Relaxed structures: In0.5Ga0.5P/In0.125Al0.3125Ga0.5625As0.8125P0.1875 on GaAs(001)

Each layer is strained to the substrate's lattice, and an alloy is one quasirandom cell.

A superlattice of the two layers (Al9As19Ga25In14P29), relaxed in r2SCAN:
96
Lattice="7.9917 0 0 0 7.9917 0 0 0 34.0556" pbc="T T T"
Ga 4.016 0.024 0.614
Ga 4.02 3.968 0.567
Ga 7.964 4.011 0.6
In 7.979 7.977 0.685
P 2.006 3.99 1.855
P 5.98 4.068 1.949
P 2.131 0.015 2.014
P 5.866 7.908 2.086
Ga 5.94 5.946 3.423
In 5.957 2.034 3.484
In 2.045 2.053 3.483
In 2.047 5.948 3.458
P 7.874 5.987 4.789
P 0.005 1.995 4.949
P 4.113 5.881 4.936
P 4.002 2.113 5.076
Ga 4.041 4.039 6.424
In 7.955 4.04 6.408
In 7.947 7.939 6.41
In 4.033 7.953 6.418
P 2.107 4.109 7.779
P 5.89 4.004 7.898
P 1.994 7.879 7.899
P 5.99 0.005 8.018
Ga 2.039 5.953 9.247
In 2.034 2.036 9.255
Ga 5.952 2.043 9.277
Ga 5.96 5.961 9.262
P 0.004 5.878 10.507
P 7.885 2.122 10.621
P 4 5.986 10.634
P 4.101 2.002 10.748
Ga 4.024 4.035 12.02
Ga 7.956 4.042 11.992
Ga 4.039 7.951 12.011
In 7.958 7.958 11.953
P 1.986 4.008 13.273
P 2.086 7.989 13.32
P 5.997 4.118 13.382
P 5.916 7.876 13.449
In 2.008 2.008 14.826
In 5.985 2.017 14.815
In 2 5.992 14.847
Ga 5.982 5.982 14.867
P 4.087 5.996 16.296
P 7.891 6.003 16.302
P 4.003 1.997 16.364
P 7.985 1.989 16.357
Ga 4.013 4.011 17.603
Ga 7.972 3.999 17.629
Ga 4.053 7.98 17.655
Al 7.931 7.989 17.661
As 2.021 4.005 19.014
As 5.969 3.976 19.038
As 2.002 7.984 19.032
P 5.986 0.015 19.054
Al 2.062 2.007 20.449
Al 5.931 1.962 20.447
Al 2.013 5.986 20.437
Ga 5.974 6.023 20.374
As 7.989 2.088 21.769
As 7.965 5.908 21.773
As 4.022 6 21.844
P 3.999 1.989 21.866
Ga 4.02 3.966 23.241
Ga 4.018 0.027 23.254
In 7.969 0.002 23.297
Al 7.961 3.997 23.277
As 2.004 4.07 24.642
As 5.978 3.972 24.736
As 2.106 7.917 24.735
As 5.886 0.019 24.824
In 2.049 2.017 26.234
Ga 5.929 2.015 26.235
Ga 2.028 5.976 26.176
Ga 5.968 5.971 26.174
As 4.003 5.98 27.624
As 7.989 5.999 27.595
P 4.093 2 27.708
As 7.889 1.987 27.682
Ga 4.057 0.022 29.037
Ga 4.022 3.963 29.011
Ga 7.977 4.003 29.045
Al 7.934 7.98 29.079
As 2.012 0.023 30.429
As 2.028 3.968 30.423
As 5.975 3.996 30.454
P 5.982 7.989 30.454
Al 5.938 1.958 31.837
Al 2.026 5.987 31.799
Ga 5.966 6.031 31.806
Al 2.063 2.001 31.894
As 7.971 2.064 33.193
As 0.002 5.929 33.16
As 3.995 6.008 33.246
P 4.026 1.98 33.271
